Relaxed structures from a DFT study of the recoil ejection of F from the surface of initially bare Si(100), with buckled dimers (p(2×2)), then modified (added HF: 1.7 per nm²)

They can include metastable forms, forms that only their symmetry keeps from distorting, and reference structures, such as a clean host or a free molecule. Many lattices were held, and may come from another functional. Learned potentials proposed many of the starting structures, and made any amorphous part.

A slab (2 F, 18 H and 56 Si atoms), relaxed in r2SCAN with the first 32 atoms held:
76
Lattice="10.8715 0 0 0 10.8715 0 0 0 24.4" pbc="T T F"
H 0.814 0.797 2.007
H 6.227 0.815 2
H 1.92 1.904 2.007
H 7.338 1.927 2
H 3.515 3.532 2.007
H 8.969 3.509 2
H 4.622 4.638 2.007
H 10.08 4.62 2
H 6.25 6.233 2.007
H 0.791 6.251 2
H 7.356 7.339 2.007
H 1.903 7.362 2
H 3.533 8.945 2
H 8.951 8.968 2.007
H 4.644 10.056 2
H 10.057 10.074 2.007
Si 0 0 2.928
Si 5.436 0 2.928
Si 2.718 2.718 2.928
Si 8.154 2.718 2.928
Si 0 5.436 2.928
Si 5.436 5.436 2.928
Si 2.718 8.154 2.928
Si 8.154 8.154 2.928
Si 4.077 1.359 4.287
Si 9.513 1.359 4.287
Si 1.359 4.077 4.287
Si 6.795 4.077 4.287
Si 4.077 6.795 4.287
Si 9.513 6.795 4.287
Si 1.359 9.513 4.287
Si 6.795 9.513 4.287
Si 8.134 0.021 5.643
Si 5.469 2.68 5.645
Si 10.835 2.747 5.641
Si 2.709 5.446 5.646
Si 8.163 5.425 5.646
Si 0.037 8.125 5.641
Si 5.402 8.191 5.645
Si 2.737 10.85 5.643
Si 1.341 1.356 6.904
Si 4.087 4.055 6.922
Si 6.784 6.816 6.922
Si 9.53 9.514 6.904
Si 6.796 1.344 7.098
Si 9.492 4.081 7.083
Si 1.38 6.791 7.082
Si 4.075 9.528 7.099
Si -0.001 -0.001 8.239
Si 2.727 2.677 8.227
Si 8.143 8.194 8.228
Si 5.435 5.436 8.253
Si 5.435 0.001 8.522
Si 8.141 2.724 8.498
Si 0 5.436 8.458
Si 2.729 8.148 8.497
Si 9.576 1.284 9.729
Si 1.409 3.988 9.707
Si 9.464 6.885 9.708
Si 1.295 9.587 9.73
Si 4.029 1.475 9.761
Si 6.642 4.065 9.784
Si 4.228 6.807 9.785
Si 6.843 9.4 9.761
Si 3.471 4.731 10.5
Si 7.4 6.142 10.496
Si 0.529 2.173 10.927
Si 10.342 8.699 10.929
Si 2.248 0.49 10.95
Si 8.624 10.383 10.951
Si 4.987 3.121 11.197
Si 5.885 7.752 11.195
H 2.58 0.127 12.356
F 0.115 2.614 12.428
F 10.753 8.26 12.432
H 8.292 10.745 12.357
